Relaxed structures: amorphous La0.5Ta0.5O1.71N0.19 on 4H-SiC

The learned potential PET-MAD made the insulator by melting and quenching. DFT then relaxed each cell, the stacks only partly.

A periodic stack with two interfaces, and hydrogen caps where the channel is cut (C120H24La15N6O63Si120Ta15), relaxed in r2SCAN:
363
Lattice="9.2284 5.328 0 -9.2284 5.328 0 0 0 45.489" pbc="T T T"
Si 1.478 2.658 0.047
Si -3.088 5.31 0.009
Si 1.545 7.91 0.04
Si 4.59 7.972 0.009
Si -1.585 2.66 0.067
Si 9.146 5.319 0.064
C -0.04 1.761 0.647
C 3.069 1.794 0.562
C -4.655 4.431 0.614
C 1.51 4.422 0.633
C 4.606 4.422 0.638
C 7.641 4.431 0.634
C -3.06 7.085 0.623
C -0.006 7.08 0.61
C 3.079 7.051 0.611
C 6.122 7.102 0.638
C 1.507 9.741 0.588
C -1.551 4.431 0.655
Si -0.009 1.774 2.537
Si 3.079 1.782 2.495
Si -4.623 4.438 2.507
Si -1.539 4.441 2.524
Si 1.534 4.437 2.516
Si 4.614 4.435 2.51
Si 7.677 4.436 2.514
Si -3.07 7.102 2.506
Si -0.003 7.096 2.508
Si 3.079 7.091 2.513
Si 6.146 7.103 2.523
Si 1.534 9.76 2.507
C -1.538 0.888 3.142
C 1.538 0.888 3.142
C -6.152 3.552 3.142
C -3.076 3.552 3.142
C 0 3.552 3.142
C 3.076 3.552 3.142
C 6.152 3.552 3.142
C -4.614 6.216 3.142
C -1.538 6.216 3.142
C 1.538 6.216 3.142
C 4.614 6.216 3.142
C 0 8.88 3.142
Si -1.538 0.888 5.036
Si 1.538 0.888 5.036
Si -6.152 3.552 5.036
Si -3.076 3.552 5.036
Si 0 3.552 5.036
Si 3.076 3.552 5.036
Si 6.152 3.552 5.036
Si -4.614 6.216 5.036
Si -1.538 6.216 5.036
Si 1.538 6.216 5.036
Si 4.614 6.216 5.036
Si 0 8.88 5.036
C -3.076 1.776 5.666
C 0 1.776 5.666
C 3.076 1.776 5.666
C -7.69 4.44 5.666
C -4.614 4.44 5.666
C -1.538 4.44 5.666
C 1.538 4.44 5.666
C 4.614 4.44 5.666
C 7.69 4.44 5.666
C -3.076 7.104 5.666
C 0 7.104 5.666
C 3.076 7.104 5.666
Si -3.076 1.776 7.554
Si 0 1.776 7.554
Si 3.076 1.776 7.554
Si -7.69 4.44 7.554
Si -4.614 4.44 7.554
Si -1.538 4.44 7.554
Si 1.538 4.44 7.554
Si 4.614 4.44 7.554
Si 7.69 4.44 7.554
Si -3.076 7.104 7.554
Si 0 7.104 7.554
Si 3.076 7.104 7.554
C 0 0 8.178
C -4.614 2.664 8.178
C -1.538 2.664 8.178
C 1.538 2.664 8.178
C 4.614 2.664 8.178
C -6.152 5.328 8.178
C -3.076 5.328 8.178
C 0 5.328 8.178
C 3.076 5.328 8.178
C 6.152 5.328 8.178
C -1.538 7.992 8.178
C 1.538 7.992 8.178
Si 0 0 10.071
Si -4.614 2.664 10.071
Si -1.538 2.664 10.071
Si 1.538 2.664 10.071
Si 4.614 2.664 10.071
Si -6.152 5.328 10.071
Si -3.076 5.328 10.071
Si 0 5.328 10.071
Si 3.076 5.328 10.071
Si 6.152 5.328 10.071
Si -1.538 7.992 10.071
Si 1.538 7.992 10.071
C -3.076 1.776 10.702
C 0 1.776 10.702
C 3.076 1.776 10.702
C -7.69 4.44 10.702
C -4.614 4.44 10.702
C -1.538 4.44 10.702
C 1.538 4.44 10.702
C 4.614 4.44 10.702
C 7.69 4.44 10.702
C -3.076 7.104 10.702
C 0 7.104 10.702
C 3.076 7.104 10.702
H -3.076 1.776 11.772
H 0 1.776 11.772
H 3.076 1.776 11.772
H -7.69 4.44 11.772
H -4.614 4.44 11.772
H -1.538 4.44 11.772
H 1.538 4.44 11.772
H 4.614 4.44 11.772
H 7.69 4.44 11.772
H -3.076 7.104 11.772
H 0 7.104 11.772
H 3.076 7.104 11.772
H -3.076 1.776 15.632
H 0 1.776 15.632
H 3.076 1.776 15.632
H -7.69 4.44 15.632
H -4.614 4.44 15.632
H -1.538 4.44 15.632
H 1.538 4.44 15.632
H 4.614 4.44 15.632
H 7.69 4.44 15.632
H -3.076 7.104 15.632
H 0 7.104 15.632
H 3.076 7.104 15.632
C -3.076 1.776 16.702
C 0 1.776 16.702
C 3.076 1.776 16.702
C -7.69 4.44 16.702
C -4.614 4.44 16.702
C -1.538 4.44 16.702
C 1.538 4.44 16.702
C 4.614 4.44 16.702
C 7.69 4.44 16.702
C -3.076 7.104 16.702
C 0 7.104 16.702
C 3.076 7.104 16.702
Si 0 0 17.333
Si -4.614 2.664 17.333
Si -1.538 2.664 17.333
Si 1.538 2.664 17.333
Si 4.614 2.664 17.333
Si -6.152 5.328 17.333
Si -3.076 5.328 17.333
Si 0 5.328 17.333
Si 3.076 5.328 17.333
Si 6.152 5.328 17.333
Si -1.538 7.992 17.333
Si 1.538 7.992 17.333
C 0 0 19.227
C -4.614 2.664 19.227
C -1.538 2.664 19.227
C 1.538 2.664 19.227
C 4.614 2.664 19.227
C -6.152 5.328 19.227
C -3.076 5.328 19.227
C 0 5.328 19.227
C 3.076 5.328 19.227
C 6.152 5.328 19.227
C -1.538 7.992 19.227
C 1.538 7.992 19.227
Si -3.076 1.776 19.85
Si 0 1.776 19.85
Si 3.076 1.776 19.85
Si -7.69 4.44 19.85
Si -4.614 4.44 19.85
Si -1.538 4.44 19.85
Si 1.538 4.44 19.85
Si 4.614 4.44 19.85
Si 7.69 4.44 19.85
Si -3.076 7.104 19.85
Si 0 7.104 19.85
Si 3.076 7.104 19.85
C -3.076 1.776 21.738
C 0 1.776 21.738
C 3.076 1.776 21.738
C -7.69 4.44 21.738
C -4.614 4.44 21.738
C -1.538 4.44 21.738
C 1.538 4.44 21.738
C 4.614 4.44 21.738
C 7.69 4.44 21.738
C -3.076 7.104 21.738
C 0 7.104 21.738
C 3.076 7.104 21.738
Si -1.538 0.888 22.369
Si 1.538 0.888 22.369
Si -6.152 3.552 22.369
Si -3.076 3.552 22.369
Si 0 3.552 22.369
Si 3.076 3.552 22.369
Si 6.152 3.552 22.369
Si -4.614 6.216 22.369
Si -1.538 6.216 22.369
Si 1.538 6.216 22.369
Si 4.614 6.216 22.369
Si 0 8.88 22.369
C -1.538 0.888 24.262
C 1.538 0.888 24.262
C -6.152 3.552 24.262
C -3.076 3.552 24.262
C 0 3.552 24.262
C 3.076 3.552 24.262
C 6.152 3.552 24.262
C -4.614 6.216 24.262
C -1.538 6.216 24.262
C 1.538 6.216 24.262
C 4.614 6.216 24.262
C 0 8.88 24.262
Si 1.548 4.434 24.842
Si 0.002 7.115 24.846
Si -3.071 1.773 24.918
Si 0.001 1.776 24.904
Si 3.074 1.777 24.94
Si -7.684 4.44 24.877
Si -1.541 4.426 24.852
Si 4.615 4.439 24.928
Si 7.684 4.447 24.898
Si -4.6 4.451 24.938
Si -3.079 7.108 24.922
Si 3.085 7.111 24.882
C -7.676 4.443 26.741
C -1.507 4.407 26.74
C 1.56 4.455 26.74
C -3.063 1.781 26.813
C 0.012 1.792 26.777
C 4.602 4.444 26.835
C 7.703 4.465 26.765
C -3.049 7.124 26.795
C 0.02 7.128 26.769
C 3.089 7.126 26.753
C 3.069 1.795 26.866
C -4.557 4.472 26.866
Si 0.007 5.339 26.995
Si 0.017 0.023 27.342
Si -4.59 2.666 27.427
Si -6.147 5.326 27.41
Si 3.065 5.362 27.386
Si -1.524 8.028 27.416
Si 1.565 8.019 27.376
Si -1.519 2.633 27.479
Si 1.508 2.701 27.493
Si 6.162 5.333 27.459
Si -2.923 5.381 27.529
Si -4.589 7.983 27.521
O -9.036 5.38 28.971
O 2.793 5.541 29.024
O -1.364 8.094 29.007
O 1.606 8.068 29.043
O -1.465 2.695 29.09
O 1.327 3.025 29.066
O -6.246 5.179 29.053
O 6.176 5.265 29.069
O -4.478 7.944 29.136
N -2.522 5.345 29.179
N 4.479 7.891 29.159
Ta 3.148 7.088 30.101
La -0.228 4.094 30.312
Ta -7.851 4.708 30.275
La -4.204 4.754 30.382
La -2.815 8.891 30.421
O 2.563 8.643 31.261
O -0.094 9.389 31.336
O -7.278 6.045 31.404
O 4.098 6.278 31.612
O 0.94 6.021 31.987
O -4.198 6.289 32.228
O -2.418 4.184 32.568
O 0.337 3.231 32.653
O 6.226 4.83 32.845
La 0.83 8.083 32.839
La 2.877 1.798 33.194
Ta 4.646 5.647 33.3
O 3.362 4.253 33.36
La -1.388 2.229 33.624
Ta -3.115 5.646 33.643
O 5.172 7.496 33.835
La 1.14 4.934 33.92
O -1.52 6.603 33.899
O 0.761 0.949 34.217
O -6.464 4.569 34.163
O 2.699 7.028 34.45
O -4.13 7.041 34.663
Ta -5.315 3.116 35.02
O -3.702 4.407 35.102
O -0.095 9.092 35.093
La -2.54 8.507 35.234
O 5.41 5.317 35.3
O 2.195 3.113 35.525
Ta -7.999 4.97 35.472
O -0.709 3.214 35.751
O 2.495 9.11 36.422
O 4.508 7.537 36.635
Ta 0.959 2.954 36.814
O 0.849 0.884 36.953
O -1.74 6.979 36.962
Ta 5.426 5.76 37.166
La -2.157 4.647 37.314
O 0.699 4.892 37.343
O 6.179 4.007 37.492
La 2.289 7.294 37.965
O 3.901 5.36 38.089
O 6.691 6.648 38.256
O -3.934 6.151 38.472
O 0.195 8.661 38.538
N 1.867 2.969 38.61
Ta -1.333 7.616 38.698
O -0.803 3.308 38.951
La 4.388 3.074 39.053
O -3.405 3.668 39.098
O -6.279 3.983 39.075
O -0.717 5.977 39.311
Ta 0.842 4.411 39.419
La -8.173 5.637 39.387
Ta -4.789 4.918 39.655
O 1.985 5.876 39.901
Ta -2.169 2.207 39.983
O -2.487 8.248 40.027
O -5.91 6.469 40.264
O -0.933 0.916 40.512
O 4.353 3.999 41.249
O 5.631 7.079 41.172
O 1.045 3.669 41.258
O 1.251 9.738 41.382
O -1.713 3.611 41.503
O -4.467 4.48 41.465
La 3.566 6.105 41.977
La 6.7 3.93 42.316
La 3.175 2.238 42.44
Ta -0.146 3.627 42.823
Ta -3.33 3.656 42.753
Ta 1.407 9.688 43.18
N -0.034 5.15 43.746
N -6.35 5.389 43.717
N -3.111 5.077 43.816
O 3.025 5.106 43.845
O 6.033 5.394 43.843
O 1.651 7.917 43.847
O 4.637 7.924 43.819
O -4.388 8.017 43.836
O -1.447 8.06 43.833
O 1.232 2.637 43.857
O -1.61 2.682 43.872
O 9.118 5.283 43.873
Si -6.17 5.339 45.445
Si -1.532 7.982 45.445
Si -0.026 5.309 45.464
Si 3.063 5.25 45.466
Si 6.104 5.334 45.463
Si -4.553 7.998 45.466

A periodic stack with two interfaces, and hydrogen caps where the channel is cut (C120H24La15N6O63Si120Ta15), relaxed in r2SCAN:
363
Lattice="9.2284 5.328 0 -9.2284 5.328 0 0 0 44.5445" pbc="T T T"
Si -4.634 2.699 0.028
Si 1.545 2.689 0.032
Si -9.208 5.337 0.015
Si -3.06 5.319 0.018
Si 3.052 5.335 0.012
Si 1.538 7.977 0.005
Si 0.024 5.35 0.066
C 4.641 4.462 0.549
C -3.075 1.802 0.592
C -0.002 1.796 0.595
C 3.086 1.802 0.633
C -7.665 4.455 0.597
C -4.627 4.471 0.621
C -1.522 4.451 0.64
C -3.068 7.124 0.554
C -0.008 7.125 0.648
C 3.088 7.109 0.634
C 1.544 4.445 0.677
C 7.718 4.464 0.657
Si -3.076 1.778 2.502
Si -0.003 1.78 2.506
Si 3.081 1.779 2.517
Si -7.683 4.442 2.502
Si -4.622 4.446 2.515
Si -1.534 4.439 2.521
Si 1.54 4.439 2.536
Si 4.621 4.441 2.484
Si -3.075 7.108 2.487
Si -0.004 7.109 2.52
Si 3.08 7.103 2.517
Si -1.533 9.77 2.522
C -1.538 0.888 3.142
C 1.538 0.888 3.142
C -6.152 3.552 3.142
C -3.076 3.552 3.142
C 0 3.552 3.142
C 3.076 3.552 3.142
C 6.152 3.552 3.142
C -4.614 6.216 3.142
C -1.538 6.216 3.142
C 1.538 6.216 3.142
C 4.614 6.216 3.142
C 0 8.88 3.142
Si -1.538 0.888 5.036
Si 1.538 0.888 5.036
Si -6.152 3.552 5.036
Si -3.076 3.552 5.036
Si 0 3.552 5.036
Si 3.076 3.552 5.036
Si 6.152 3.552 5.036
Si -4.614 6.216 5.036
Si -1.538 6.216 5.036
Si 1.538 6.216 5.036
Si 4.614 6.216 5.036
Si 0 8.88 5.036
C -3.076 1.776 5.666
C 0 1.776 5.666
C 3.076 1.776 5.666
C -7.69 4.44 5.666
C -4.614 4.44 5.666
C -1.538 4.44 5.666
C 1.538 4.44 5.666
C 4.614 4.44 5.666
C 7.69 4.44 5.666
C -3.076 7.104 5.666
C 0 7.104 5.666
C 3.076 7.104 5.666
Si -3.076 1.776 7.554
Si 0 1.776 7.554
Si 3.076 1.776 7.554
Si -7.69 4.44 7.554
Si -4.614 4.44 7.554
Si -1.538 4.44 7.554
Si 1.538 4.44 7.554
Si 4.614 4.44 7.554
Si 7.69 4.44 7.554
Si -3.076 7.104 7.554
Si 0 7.104 7.554
Si 3.076 7.104 7.554
C 0 0 8.178
C -4.614 2.664 8.178
C -1.538 2.664 8.178
C 1.538 2.664 8.178
C 4.614 2.664 8.178
C -6.152 5.328 8.178
C -3.076 5.328 8.178
C 0 5.328 8.178
C 3.076 5.328 8.178
C 6.152 5.328 8.178
C -1.538 7.992 8.178
C 1.538 7.992 8.178
Si 0 0 10.071
Si -4.614 2.664 10.071
Si -1.538 2.664 10.071
Si 1.538 2.664 10.071
Si 4.614 2.664 10.071
Si -6.152 5.328 10.071
Si -3.076 5.328 10.071
Si 0 5.328 10.071
Si 3.076 5.328 10.071
Si 6.152 5.328 10.071
Si -1.538 7.992 10.071
Si 1.538 7.992 10.071
C -3.076 1.776 10.702
C 0 1.776 10.702
C 3.076 1.776 10.702
C -7.69 4.44 10.702
C -4.614 4.44 10.702
C -1.538 4.44 10.702
C 1.538 4.44 10.702
C 4.614 4.44 10.702
C 7.69 4.44 10.702
C -3.076 7.104 10.702
C 0 7.104 10.702
C 3.076 7.104 10.702
H -3.076 1.776 11.772
H 0 1.776 11.772
H 3.076 1.776 11.772
H -7.69 4.44 11.772
H -4.614 4.44 11.772
H -1.538 4.44 11.772
H 1.538 4.44 11.772
H 4.614 4.44 11.772
H 7.69 4.44 11.772
H -3.076 7.104 11.772
H 0 7.104 11.772
H 3.076 7.104 11.772
H -3.076 1.776 15.632
H 0 1.776 15.632
H 3.076 1.776 15.632
H -7.69 4.44 15.632
H -4.614 4.44 15.632
H -1.538 4.44 15.632
H 1.538 4.44 15.632
H 4.614 4.44 15.632
H 7.69 4.44 15.632
H -3.076 7.104 15.632
H 0 7.104 15.632
H 3.076 7.104 15.632
C -3.076 1.776 16.702
C 0 1.776 16.702
C 3.076 1.776 16.702
C -7.69 4.44 16.702
C -4.614 4.44 16.702
C -1.538 4.44 16.702
C 1.538 4.44 16.702
C 4.614 4.44 16.702
C 7.69 4.44 16.702
C -3.076 7.104 16.702
C 0 7.104 16.702
C 3.076 7.104 16.702
Si 0 0 17.333
Si -4.614 2.664 17.333
Si -1.538 2.664 17.333
Si 1.538 2.664 17.333
Si 4.614 2.664 17.333
Si -6.152 5.328 17.333
Si -3.076 5.328 17.333
Si 0 5.328 17.333
Si 3.076 5.328 17.333
Si 6.152 5.328 17.333
Si -1.538 7.992 17.333
Si 1.538 7.992 17.333
C 0 0 19.227
C -4.614 2.664 19.227
C -1.538 2.664 19.227
C 1.538 2.664 19.227
C 4.614 2.664 19.227
C -6.152 5.328 19.227
C -3.076 5.328 19.227
C 0 5.328 19.227
C 3.076 5.328 19.227
C 6.152 5.328 19.227
C -1.538 7.992 19.227
C 1.538 7.992 19.227
Si -3.076 1.776 19.85
Si 0 1.776 19.85
Si 3.076 1.776 19.85
Si -7.69 4.44 19.85
Si -4.614 4.44 19.85
Si -1.538 4.44 19.85
Si 1.538 4.44 19.85
Si 4.614 4.44 19.85
Si 7.69 4.44 19.85
Si -3.076 7.104 19.85
Si 0 7.104 19.85
Si 3.076 7.104 19.85
C -3.076 1.776 21.738
C 0 1.776 21.738
C 3.076 1.776 21.738
C -7.69 4.44 21.738
C -4.614 4.44 21.738
C -1.538 4.44 21.738
C 1.538 4.44 21.738
C 4.614 4.44 21.738
C 7.69 4.44 21.738
C -3.076 7.104 21.738
C 0 7.104 21.738
C 3.076 7.104 21.738
Si -1.538 0.888 22.368
Si 1.538 0.888 22.368
Si -6.152 3.552 22.368
Si -3.076 3.552 22.368
Si 0 3.552 22.368
Si 3.076 3.552 22.368
Si 6.152 3.552 22.368
Si -4.614 6.216 22.368
Si -1.538 6.216 22.368
Si 1.538 6.216 22.368
Si 4.614 6.216 22.368
Si 0 8.88 22.368
C -1.538 0.888 24.262
C 1.538 0.888 24.262
C -6.152 3.552 24.262
C -3.076 3.552 24.262
C 0 3.552 24.262
C 3.076 3.552 24.262
C 6.152 3.552 24.262
C -4.614 6.216 24.262
C -1.538 6.216 24.262
C 1.538 6.216 24.262
C 4.614 6.216 24.262
C 0 8.88 24.262
Si -0.007 1.775 24.878
Si 3.072 1.778 24.889
Si -7.689 4.44 24.873
Si -4.619 4.437 24.891
Si -1.543 4.441 24.897
Si 1.542 4.435 24.893
Si 4.614 4.435 24.916
Si -3.079 7.098 24.896
Si 0.002 7.094 24.89
Si 3.08 7.099 24.908
Si 6.154 7.088 24.905
Si -1.54 9.76 24.903
C 1.533 9.766 26.746
C -0.025 1.763 26.755
C 3.058 1.767 26.784
C -4.635 4.423 26.794
C -1.56 4.431 26.804
C 1.539 4.412 26.779
C 4.607 4.412 26.824
C -3.096 7.077 26.789
C 0.01 7.063 26.767
C 3.082 7.091 26.809
C 6.153 7.051 26.799
C -1.537 9.723 26.805
Si -0.007 10.641 27.334
Si -1.56 2.635 27.413
Si 1.505 2.639 27.383
Si -6.18 5.319 27.371
Si -3.104 5.313 27.403
Si 0.009 5.293 27.386
Si -1.528 7.918 27.418
Si -4.629 7.962 27.425
Si 1.53 7.994 27.39
Si 4.632 7.961 27.402
Si 3.066 5.309 27.457
Si 6.157 5.264 27.484
O 1.342 2.546 29.043
O -4.366 2.718 29.034
O 0.102 5.126 29.049
O -9.141 5.374 28.997
O -1.512 7.752 29.018
O 1.468 8.105 28.988
N -1.564 2.796 29.138
O 6.193 5.12 29.12
O -3.274 5.265 29.106
O 3.039 5.302 29.078
O -6.237 5.455 29.051
O -4.638 7.811 29.084
Ta -3.089 3.417 30.292
Ta -0.05 3.568 30.28
Ta -7.785 5.972 30.286
Ta -4.561 6.266 30.381
La 1.358 6.663 30.643
La -1.213 9.225 30.624
La 4.575 4.797 30.771
O -6.25 6.836 31.243
O 3.581 6.917 31.182
O 0.265 1.847 31.314
O -1.518 4.26 31.275
O 1.135 9.874 31.345
O 1.358 4.327 31.407
N -4.555 4.505 31.401
O -3.537 7.194 31.565
O -3.305 2.284 31.826
O 6.634 4.94 32.078
O -0.512 7.418 32.152
Ta 4.031 8.181 32.507
La 1.961 2.771 33.103
N 2.127 7.33 33.225
La -3.425 5.754 33.589
N 3.65 4.548 33.672
La 7.179 6.362 33.683
Ta 0.108 7.248 33.875
O -5.467 4.148 33.977
O 4.684 7.009 34.053
O -5.074 7.315 34.423
O 0.236 2.126 34.493
Ta 2.806 6.055 34.549
O 0.974 5.44 34.578
O -1.422 6.329 34.63
N -2.61 3.495 34.675
O 0.168 8.875 34.751
Ta 4.589 3.661 35.249
O 6.231 4.517 35.327
Ta -4.237 3.067 35.557
La -0.6 3.998 35.751
La -7.262 4.602 35.824
O 2.914 7.637 35.942
O 3.248 4.756 36.25
O -4.837 4.714 36.336
O 5.429 7.335 37.009
O -4.361 8.108 37.068
O -0.182 10.408 37.539
O -1.819 4.701 37.718
O 0.903 5.959 37.681
O -6.876 6.163 37.864
O 0.419 2.659 38.133
La 6.635 4.163 38.071
La 3.344 6.863 38.181
La 2.914 3.292 38.258
La -4.429 5.343 38.478
Ta -0.687 5.851 38.622
Ta 0.581 0.94 38.745
O -1.896 7.297 38.818
O 4.515 4.893 38.919
O -5.894 3.641 39.056
O -0.878 0.675 40.108
O -4.966 7.156 40.272
N -0.287 5.31 40.403
O -3.297 4.651 40.46
O -7.474 6.176 40.487
O 6.564 3.929 40.581
O 2.394 6.469 40.578
O 2.339 3.682 40.734
O 5.676 7.238 40.656
O 0.076 8.882 40.662
La 2.335 8.973 41.224
La 4.65 5.188 41.294
La -2.598 6.888 41.311
Ta 1.293 5.206 41.469
Ta -1.108 10.01 41.479
Ta 2.872 1.882 41.634
Ta -3.121 3.299 41.76
O 4.483 2.628 42.802
O -6.163 5.572 42.829
O 1.625 2.675 42.936
O -4.644 2.835 42.888
O -1.646 2.761 42.857
O -3.062 5.153 42.936
O 2.906 5.282 42.93
O 6.439 5.349 42.873
O -1.498 8.211 42.887
O 0.021 10.638 42.918
O 0.121 5.336 42.991
O 1.557 7.86 42.957
Si -1.532 2.696 44.524
Si 4.604 2.679 44.482
Si 6.225 5.348 44.508
Si -6.148 5.382 44.519
Si -1.506 8.046 44.521
